Relaxed point defects in ThHfO4 (I41/a)

Each is one defect in a periodic cell, named by the atoms that it adds and removes. Nearby atoms may have rearranged, and its site needn't be the most stable one. Unless it was free, the lattice is the bulk crystal's, which may come from another functional.

One O vacancy (Hf10O39Th10), relaxed in r2SCAN:
59
Lattice="8.0729 2.691 -5.5738 -2.691 8.0729 -5.5738 8.0729 2.691 5.5738" pbc="T T T"
O 4.351 8.078 -8.066
O 6.441 10.785 -8.054
Th 8.034 6.749 -6.957
Hf 5.388 9.423 -7.021
O 1.353 8.339 -5.884
O 6.721 8.424 -5.928
O 9.489 10.494 -5.921
O 1.368 5.696 -5.252
O -1.282 7.809 -5.259
O 12.132 11.036 -5.291
O 6.721 11.104 -5.253
O 6.654 5.679 -5.239
O 4.091 7.735 -5.229
O 9.373 7.778 -5.201
Th 2.658 4.019 -4.182
Th 8.041 4.05 -4.178
Hf 0.038 6.731 -4.189
Hf 10.74 6.742 -4.199
Th 2.726 9.404 -4.188
Th 8.09 9.47 -4.202
Hf 10.791 12.073 -4.221
Hf 5.384 6.723 -4.087
O 6.43 2.638 -3.114
O -1.061 5.429 -3.137
O 4.281 5.381 -3.089
O 9.621 5.504 -3.07
O 1.098 8.044 -3.095
O 6.571 8.031 -3.095
O 11.774 8.071 -3.131
O 9.759 10.758 -3.134
O 1.613 5.41 -2.453
O 6.952 5.412 -2.485
O 12.397 5.404 -2.479
O 3.862 8.001 -2.505
O 7.034 10.841 -2.463
O 3.698 2.651 -2.446
O 14.468 8.05 -2.431
Hf 8.12 6.766 -1.53
Th 5.354 4.001 -1.386
Th 10.76 4.062 -1.398
Hf 2.717 6.733 -1.441
Hf 13.45 6.701 -1.368
Th 5.452 9.416 -1.387
Th 10.802 9.408 -1.391
Hf 2.696 1.351 -1.312
O 9.353 5.704 -0.359
O 6.811 7.745 -0.355
O 6.745 2.347 -0.347
O 1.335 2.42 -0.298
O 3.955 5.63 -0.318
O 14.791 5.647 -0.31
O 12.092 7.723 -0.341
O 3.978 2.915 0.312
O 12.135 5.077 0.324
O 6.644 4.973 0.389
Hf 8.065 4.032 1.412
Th 5.395 6.702 1.375
O 9.055 5.414 2.445
O 7.044 2.682 2.479

One O vacancy (Hf10O39Th10, charge -2), relaxed in r2SCAN:
59
Lattice="8.0729 2.691 -5.5738 -2.691 8.0729 -5.5738 8.0729 2.691 5.5738" pbc="T T T"
O 4.316 8.124 -8.058
O 6.34 10.768 -8.037
Th 8.125 6.747 -6.991
Hf 5.39 9.399 -6.945
O 4.113 5.078 -5.891
O 6.71 8.35 -5.879
O 9.469 10.48 -5.855
O 1.35 8.335 -5.774
O -1.319 7.868 -5.324
O 6.667 11.038 -5.306
O 12.124 11.043 -5.267
O 6.741 5.681 -5.242
O 4.059 7.754 -5.248
O 9.439 7.791 -5.236
Hf 0.023 6.726 -4.349
Th 2.72 3.995 -4.182
Th 8.047 4.063 -4.18
Hf 5.383 6.699 -4.203
Th 2.666 9.403 -4.154
Hf 10.792 12.09 -4.208
Hf 10.751 6.771 -4.137
Th 8.087 9.412 -4.116
O 9.8 5.249 -3.267
O 6.358 2.7 -3.129
O 4.39 5.362 -3.124
O -1 5.483 -3.123
O 1.025 7.965 -3.098
O 6.489 7.986 -3.1
O 11.856 8.079 -3.099
O 9.668 10.862 -3.063
O 6.767 11.037 -2.673
O 3.787 8.025 -2.465
O 3.64 2.655 -2.368
O 1.746 5.359 -2.418
O 7.09 5.434 -2.418
O 12.367 5.378 -2.41
O 14.504 8.083 -2.392
Hf 8.147 6.94 -1.504
Hf 2.684 1.161 -1.4
Th 5.384 4.029 -1.35
Th 10.709 4.019 -1.412
Hf 2.705 6.745 -1.371
Hf 13.477 6.693 -1.4
Th 5.469 9.401 -1.406
Th 10.72 9.378 -1.417
O 1.342 2.355 -0.464
O 9.458 5.764 -0.503
O 6.733 2.339 -0.311
O 14.761 5.626 -0.3
O 4.023 5.692 -0.313
O 6.771 7.761 -0.235
O 9.476 8.305 0.316
O 4.081 3.02 0.403
O 6.648 4.965 0.436
O 12.113 5.046 0.351
Th 5.44 6.718 1.414
Hf 8.072 3.96 1.451
O 8.972 5.546 2.258
O 6.906 2.719 2.533

One O vacancy (Hf10O39Th10, charge -4), loosely relaxed in r2SCAN:
59
Lattice="8.0729 2.691 -5.5738 -2.691 8.0729 -5.5738 8.0729 2.691 5.5738" pbc="T T T"
O 4.409 8.097 -7.992
O 6.248 10.703 -8.039
Th 8.173 6.701 -6.941
Hf 5.412 9.361 -6.816
O 6.84 8.303 -5.894
O 1.336 8.307 -5.811
O 9.545 10.582 -5.837
O 4.287 5.307 -5.7
O -1.358 7.838 -5.363
O 6.641 10.841 -5.37
O 9.66 7.852 -5.265
O 4.167 7.908 -5.243
O 12.225 11.184 -5.209
O 6.868 5.771 -5.098
Hf -0.007 6.704 -4.406
Hf 10.713 12.09 -4.32
Th 2.683 3.999 -4.215
Th 7.954 3.995 -4.18
Hf 5.349 6.668 -4.202
Th 2.646 9.453 -4.197
Th 8.153 9.311 -4.117
Hf 10.71 6.744 -3.827
O 6.195 2.756 -3.264
O 9.65 5.175 -3.173
O -0.911 5.442 -3.146
O 4.306 5.4 -3.079
O 0.935 7.977 -3.138
O 6.452 8.007 -3.115
O 9.748 10.817 -3.104
O 11.998 8.079 -3.035
O 6.86 11.031 -2.731
O 12.345 5.365 -2.563
O 3.595 2.632 -2.442
O 1.751 5.341 -2.425
O 3.699 8.065 -2.443
O 7.041 5.387 -2.332
O 14.487 8.125 -2.264
Hf 8.299 6.886 -1.523
Th 5.454 9.413 -1.481
Hf 2.668 1.196 -1.399
Th 10.645 4.026 -1.427
Hf 2.696 6.704 -1.354
Hf 13.276 6.767 -1.431
Th 10.75 9.352 -1.421
Th 5.332 4.069 -1.332
O 14.708 5.72 -0.47
O 1.306 2.282 -0.433
O 6.637 2.361 -0.43
O 4.172 5.874 -0.363
O 6.847 7.759 -0.258
O 9.135 5.387 -0.224
O 12.103 5.158 0.209
O 9.488 8.28 0.324
O 3.97 3.047 0.364
O 6.539 4.891 0.561
Hf 8.179 4.009 1.324
Th 5.512 6.765 1.427
O 7.031 2.634 2.347
O 8.996 5.52 2.354

One O vacancy (Hf10O39Th10, charge -3, atomic moments summing to 0.6 μB), loosely relaxed in r2SCAN:
59
Lattice="8.0729 2.691 -5.5738 -2.691 8.0729 -5.5738 8.0729 2.691 5.5738" pbc="T T T"
O 4.427 8.087 -8.01
O 6.305 10.698 -8.036
Th 8.128 6.707 -6.927
Hf 5.398 9.373 -6.846
O 1.293 8.3 -5.896
O 6.824 8.336 -5.913
O 9.541 10.558 -5.896
O 4.29 5.313 -5.684
O -1.36 7.795 -5.314
O 4.145 7.902 -5.264
O 6.658 10.886 -5.321
O 9.607 7.806 -5.236
O 12.217 11.157 -5.241
O 6.848 5.788 -5.08
Hf -0.011 6.712 -4.32
Hf 10.734 12.092 -4.326
Th 2.666 4.022 -4.238
Th 7.954 3.998 -4.172
Hf 5.334 6.696 -4.181
Th 8.154 9.337 -4.157
Th 2.651 9.452 -4.227
Hf 10.704 6.731 -3.84
O 6.243 2.727 -3.244
O -0.937 5.403 -3.152
O 0.971 8.015 -3.154
O 9.812 10.751 -3.17
O 9.591 5.235 -3.091
O 4.267 5.432 -3.057
O 6.456 8.055 -3.133
O 11.99 8.076 -3.053
O 12.346 5.375 -2.599
O 6.996 10.934 -2.578
O 3.654 2.658 -2.484
O 1.693 5.366 -2.452
O 3.723 8.064 -2.485
O 7.014 5.386 -2.333
O 14.495 8.091 -2.287
Hf 8.323 6.821 -1.524
Th 5.433 9.424 -1.469
Th 10.667 4.033 -1.412
Th 5.333 4.07 -1.354
Hf 2.718 6.702 -1.41
Hf 13.259 6.766 -1.425
Th 10.786 9.363 -1.428
Hf 2.671 1.367 -1.342
O 14.695 5.716 -0.455
O 6.627 2.359 -0.438
O 4.13 5.827 -0.352
O 1.262 2.314 -0.343
O 6.856 7.763 -0.323
O 9.139 5.418 -0.167
O 12.106 5.156 0.209
O 3.89 2.965 0.298
O 9.446 8.317 0.293
O 6.552 4.881 0.551
Hf 8.174 4.032 1.359
Th 5.497 6.755 1.393
O 7.076 2.619 2.345
O 9.084 5.434 2.458

One O vacancy (Hf10O39Th10, charge -1, atomic moments summing to 0.6 μB), loosely relaxed in r2SCAN:
59
Lattice="8.0729 2.691 -5.5738 -2.691 8.0729 -5.5738 8.0729 2.691 5.5738" pbc="T T T"
O 7.034 8.133 -8.688
O 4.325 8.096 -8.064
O 6.406 10.745 -8.055
Th 8.086 6.75 -6.97
Hf 5.386 9.399 -6.984
O 1.332 8.344 -5.852
O 6.702 8.371 -5.89
O 9.467 10.488 -5.879
O -1.293 7.809 -5.298
O 12.112 11.033 -5.273
O 6.682 11.07 -5.275
O 6.712 5.675 -5.24
O 4.054 7.74 -5.239
O 9.428 7.793 -5.236
Th 2.694 4.031 -4.193
Th 8.054 4.045 -4.181
Hf 0.021 6.733 -4.225
Hf 5.386 6.713 -4.167
Hf 10.746 6.756 -4.153
Th 2.683 9.407 -4.18
Th 8.084 9.435 -4.158
Hf 10.785 12.088 -4.207
O 9.738 5.32 -3.194
O 6.402 2.67 -3.12
O 4.355 5.375 -3.114
O 1.057 8.021 -3.097
O 6.507 8.015 -3.101
O 11.839 8.071 -3.114
O 9.692 10.822 -3.091
O 6.872 10.975 -2.577
O 1.672 5.411 -2.451
O 3.802 8.019 -2.476
O 3.683 2.676 -2.419
O 7.05 5.422 -2.444
O 12.38 5.393 -2.444
O 14.511 8.052 -2.41
Hf 8.142 6.873 -1.516
Hf 2.695 1.301 -1.372
Th 5.392 4.027 -1.367
Th 10.729 4.044 -1.399
Hf 2.708 6.743 -1.387
Hf 13.467 6.694 -1.387
Th 5.444 9.396 -1.392
Th 10.75 9.39 -1.415
O 1.338 2.386 -0.387
O 9.43 5.759 -0.442
O 6.73 2.328 -0.339
O 14.777 5.631 -0.306
O 4.009 5.666 -0.321
O 6.76 7.731 -0.296
O 12.15 7.76 -0.331
O 4.025 2.97 0.347
O 12.125 5.072 0.34
O 9.42 8.356 0.308
O 6.671 4.95 0.431
Th 5.423 6.698 1.392
Hf 8.084 3.985 1.476
O 9.036 5.498 2.357
O 6.963 2.684 2.514

One O vacancy (Hf10O39Th10, charge +1, atomic moments summing to 0.5 μB), loosely relaxed in r2SCAN:
59
Lattice="8.0729 2.691 -5.5738 -2.691 8.0729 -5.5738 8.0729 2.691 5.5738" pbc="T T T"
O 6.896 8.211 -8.69
O 4.291 8.052 -8.067
O 6.531 10.879 -8.083
Hf 5.418 9.449 -7.179
Th 7.936 6.768 -6.963
O 6.678 8.497 -5.956
O 9.501 10.53 -5.924
O 1.436 8.315 -5.841
O 12.114 11.038 -5.297
O 6.591 5.67 -5.221
O 4.082 7.633 -5.181
O 9.27 7.82 -5.241
O -1.176 7.873 -5.241
O 6.841 11.177 -5.24
Hf 10.717 6.746 -4.4
Th 2.615 3.986 -4.167
Th 8.081 4.099 -4.179
Th 2.834 9.401 -4.185
Th 8.059 9.522 -4.226
Hf 10.792 12.034 -4.174
Hf 0.088 6.742 -4.12
Hf 5.384 6.711 -3.975
O 11.583 8.076 -3.205
O 6.524 2.594 -3.107
O 4.245 5.322 -3.081
O 1.212 8.042 -3.053
O 9.771 10.683 -3.142
O 9.607 5.697 -3.047
O 6.688 7.991 -3.044
O 3.695 2.579 -2.458
O 6.913 5.401 -2.472
O 12.54 5.376 -2.45
O 1.514 5.453 -2.515
O 3.969 7.946 -2.493
O 14.328 8.091 -2.402
O 7.126 10.817 -2.388
Hf 2.674 6.749 -1.484
Hf 8.052 6.741 -1.478
Th 5.341 3.937 -1.412
Th 10.835 4.137 -1.417
Th 5.506 9.444 -1.362
Th 10.803 9.388 -1.358
Hf 13.46 6.697 -1.27
Hf 2.734 1.322 -1.208
O 6.836 2.345 -0.38
O 11.973 7.644 -0.369
O 1.386 2.516 -0.256
O 3.832 5.537 -0.336
O 9.272 5.638 -0.32
O 14.912 5.695 -0.316
O 6.723 7.694 -0.334
O 4.01 2.844 0.286
O 6.583 4.979 0.349
O 12.208 5.107 0.337
O 9.335 8.323 0.278
Hf 8.079 4.07 1.304
Th 5.304 6.673 1.367
O 7.191 2.655 2.407
O 8.952 5.442 2.445

One O vacancy (Hf24O95Th24, charge +2), loosely relaxed in r2SCAN:
143
Lattice="8.0729 8.0729 5.5738 8.0729 -8.0729 -5.5738 -5.3819 5.3819 -11.1476" pbc="T T T"
Th 2.569 -1.232 -15.274
O 4.027 0.563 -14.018
O 1.393 0.126 -13.573
O 3.576 -2.596 -13.546
Th 5.443 -1.503 -12.538
Hf 2.63 1.067 -12.284
O 6.804 2.225 -11.565
O 1.445 2.459 -11.384
O 4.016 -0.046 -11.337
O 3.975 2.662 -11.191
O 1.511 -0.13 -10.913
O -4.046 5.31 -10.909
O 3.989 -2.661 -10.846
O 6.817 -0.481 -10.832
O 9.544 3.106 -10.784
O -1.227 3.107 -10.74
O 6.701 4.895 -10.744
O 1.374 5.06 -10.747
Hf 2.751 3.877 -9.95
Hf 2.73 -1.431 -9.876
Hf -2.775 4.044 -9.937
Th 5.486 1.226 -9.842
Th -0.062 6.677 -9.78
Th 5.444 -4.187 -9.75
Th -0.03 1.393 -9.744
Hf 8.173 4.02 -9.686
Th 5.35 6.596 -9.739
Hf 8.168 -1.304 -9.576
O 7.024 2.675 -8.771
O -1.817 5.394 -8.821
O 6.981 -2.659 -8.693
O 3.881 -0.248 -8.671
O 9.183 0.169 -8.661
O 3.67 5.185 -8.67
O 8.949 5.568 -8.731
O 6.858 8.041 -8.668
O 1.64 2.811 -8.624
O 1.501 8.149 -8.639
O 4.324 2.58 -8.218
O 1.077 -0.007 -8.077
O 6.544 -0.014 -8.101
O 9.662 2.967 -8.06
O -1.193 8.05 -8.128
O 4.17 8.092 -8.149
O 6.487 -5.353 -7.951
O 4.365 -2.889 -8.02
O -0.967 2.61 -7.946
O 6.29 5.38 -7.936
O 0.868 5.478 -7.911
Hf 5.321 -1.347 -7.195
Hf 0.047 9.286 -7.11
Hf 5.297 9.4 -7.059
Th 2.714 1.276 -7.016
Th 8.057 1.523 -6.991
Hf 5.2 3.979 -7.025
Th 2.621 6.705 -6.965
Th 7.993 -3.9 -6.879
Hf 0.099 3.928 -6.937
Th 7.93 6.732 -6.926
Hf 10.792 4.074 -6.774
O 6.704 -2.145 -5.97
O 4.026 -0.405 -5.996
O 6.758 3.245 -6.024
O -1.411 4.836 -6.012
O 6.724 8.521 -5.976
O 9.455 -0.073 -5.86
O 12.082 2.805 -5.865
O 4.023 5.133 -5.866
O 1.366 8.413 -5.897
O 4.219 10.657 -5.867
O 1.361 2.874 -5.765
O 9.478 5.276 -5.799
O 4.119 2.447 -5.376
O 4.089 7.906 -5.364
O 12.025 0.13 -5.324
O 1.311 0.152 -5.317
O 9.509 2.589 -5.3
O 4.052 -3.159 -5.152
O 6.744 0.595 -5.199
O 1.315 5.67 -5.164
O 6.645 -4.926 -5.141
O 9.365 -2.791 -5.129
O -1.276 2.191 -5.139
O 6.752 5.88 -5.062
Hf 10.686 -4.056 -4.296
Th 7.953 -1.107 -4.258
Hf 10.728 1.313 -4.3
Th 2.771 -1.416 -4.2
Th 2.738 9.504 -4.179
Hf 0.197 1.319 -4.091
Hf 5.304 1.45 -4.086
Th 2.697 4.057 -4.13
Th 8.052 4.121 -4.137
Hf 5.262 6.808 -4.138
Hf 5.376 -4.009 -3.887
O 11.664 -2.73 -3.159
O 4.466 -0.148 -3.247
O 6.41 2.801 -3.159
O 6.397 8.12 -3.18
O 9.8 -0.063 -3.118
O 11.911 2.436 -3.101
O 4.35 5.345 -3.098
O 4.369 10.838 -3.117
O 6.65 -2.636 -3.04
O 9.751 5.454 -3.044
O 1.114 2.743 -2.945
O 3.812 2.502 -2.559
O 3.888 -2.803 -2.463
O 1.649 0.144 -2.538
O 9.151 2.605 -2.494
O 3.795 7.97 -2.532
O 12.539 -0.164 -2.414
O 7.07 0.114 -2.405
O 1.564 5.591 -2.409
O 7.11 5.347 -2.321
Hf 13.433 1.348 -1.481
Th 10.927 -1.389 -1.385
Th 5.441 -1.318 -1.378
Th 10.796 3.93 -1.379
Th 5.419 4.009 -1.371
Hf 8.217 6.684 -1.356
Th 5.451 9.361 -1.39
Hf 8.167 1.348 -1.269
Hf 2.608 1.449 -1.287
Hf 2.716 6.823 -1.27
O 3.972 0.27 -0.435
O 12.001 2.168 -0.386
O 6.669 2.295 -0.361
O 6.689 7.574 -0.433
O 9.365 0.035 -0.261
O 14.78 0.409 -0.334
O 3.924 5.542 -0.301
O 9.388 5.489 -0.212
O 1.367 2.624 -0.125
O 3.919 2.868 0.22
O 9.268 2.753 0.256
O 6.712 4.922 0.462
Th 5.415 6.653 1.364
Hf 8.155 3.96 1.454
O 7.07 8.088 2.414
O 9.22 5.298 2.559
O 6.404 5.411 3.167
Th 8.063 6.818 4.163
